Relaxed structures: P4/nmm WO3(001) on Fm-3m LiCl(100)

1 cell of WO3(001) on 2 of LiCl(100), with [010] along [001]; the film is strained by −4.2% and −4.2% in the plane and +3.6% along its normal. The learned potential PET-MAD placed the film on the substrate, for up to three pairs of terminations. DFT then relaxed up to 6 Å on each side of the interface, with the rest of the substrate held and the rest of the film rigid, and the same atoms of each slab alone.

The interface (16 Cl, 16 Li, 36 O and 12 W atoms), relaxed in r2SCAN+rVV10:
80
Lattice="3.5939 3.5939 0 -3.5939 3.5939 0 0 0 57.6" pbc="T T F"
Cl -3.591 3.591 6.53
Cl 0.003 3.591 6.53
Li -1.794 1.8 6.706
Li 1.8 1.8 6.706
Li -3.585 3.6 9.071
Li 0.009 3.6 9.071
Cl -1.797 5.388 9.137
Cl 1.797 5.388 9.137
Cl 0 0 11.656
Li -1.797 1.797 11.656
Li 1.797 1.797 11.656
Cl 0 3.594 11.656
Li 0 0 14.197
Cl -1.797 1.797 14.197
Cl 1.797 1.797 14.197
Li 0 3.594 14.197
Cl 0 0 16.738
Li -1.797 1.797 16.738
Li 1.797 1.797 16.738
Cl 0 3.594 16.738
Li 0 0 19.279
Cl -1.797 1.797 19.279
Cl 1.797 1.797 19.279
Li 0 3.594 19.279
Cl 0 3.592 21.799
Cl 0 7.186 21.827
Li -1.798 5.389 21.867
Li 1.797 5.39 21.867
Li -0.001 3.592 24.178
Li -0.001 7.185 24.343
Cl -1.798 5.387 24.42
Cl 1.797 5.387 24.42
O 0 7.178 26.377
W 0.002 7.172 28.065
O -0.399 1.813 28.416
O 1.767 3.178 28.414
O -1.763 3.978 28.411
O 0.401 5.343 28.408
W 0.002 3.578 28.894
O 0.004 7.17 30.459
O 0.001 3.581 30.616
W 0.001 7.17 32.19
O -0.372 1.779 32.561
O 1.801 3.194 32.558
O -1.793 3.953 32.562
O 0.386 5.374 32.559
W 0.002 3.578 32.915
O 0.002 7.17 34.531
O 0.004 3.577 34.65
W 0.001 7.17 36.264
O -0.372 1.779 36.621
O 1.801 3.194 36.618
O -1.793 3.953 36.622
O 0.386 5.374 36.62
W 0.002 3.578 36.975
O 0.002 7.17 38.591
O 0.004 3.577 38.71
W 0.001 7.17 40.325
O -0.372 1.779 40.681
O 1.801 3.194 40.678
O -1.793 3.953 40.683
O 0.386 5.374 40.68
W 0.002 3.578 41.036
O 0.002 7.17 42.651
O 0.004 3.577 42.77
W 0.001 7.17 44.385
O -0.372 1.779 44.742
O 1.801 3.194 44.739
O -1.793 3.953 44.743
O 0.386 5.374 44.74
W 0.002 3.578 45.096
O 0.003 7.17 46.7
O 0.005 3.58 46.828
W 0.006 7.17 48.415
O -0.369 1.746 48.91
O 1.837 3.199 48.913
O -1.825 3.949 48.913
O 0.381 5.405 48.911
W 0.007 3.576 49.266
O 0.005 3.582 50.951

The strained slab of P4/nmm WO3(001) alone (36 O and 12 W atoms), relaxed in r2SCAN+rVV10:
48
Lattice="3.5939 3.5939 0 -3.5939 3.5939 0 0 0 38.4" pbc="T T F"
O 0 7.164 6.956
W 0.003 7.165 8.64
O -0.392 1.808 8.996
O 1.766 3.175 9
O -1.76 3.965 8.993
O 0.398 5.334 8.997
W 0.003 3.571 9.489
O 0.005 7.166 11.061
O 0 3.571 11.21
W 0.002 7.164 12.791
O -0.372 1.774 13.163
O 1.801 3.188 13.159
O -1.793 3.947 13.164
O 0.386 5.368 13.161
W 0.002 3.572 13.517
O 0.003 7.165 15.132
O 0.005 3.571 15.251
W 0.002 7.164 16.866
O -0.372 1.774 17.223
O 1.801 3.188 17.22
O -1.793 3.947 17.224
O 0.386 5.368 17.221
W 0.002 3.572 17.577
O 0.003 7.165 19.192
O 0.005 3.571 19.312
W 0.002 7.164 20.927
O -0.372 1.774 21.283
O 1.801 3.188 21.28
O -1.793 3.947 21.284
O 0.386 5.368 21.282
W 0.002 3.572 21.637
O 0.003 7.165 23.253
O 0.005 3.571 23.372
W 0.002 7.164 24.987
O -0.372 1.774 25.344
O 1.801 3.188 25.34
O -1.793 3.947 25.345
O 0.386 5.368 25.342
W 0.002 3.572 25.698
O 0.003 7.164 27.301
O 0.005 3.574 27.43
W 0.006 7.164 29.017
O -0.369 1.74 29.512
O 1.837 3.193 29.515
O -1.825 3.943 29.514
O 0.382 5.399 29.512
W 0.007 3.57 29.868
O 0.005 3.576 31.553
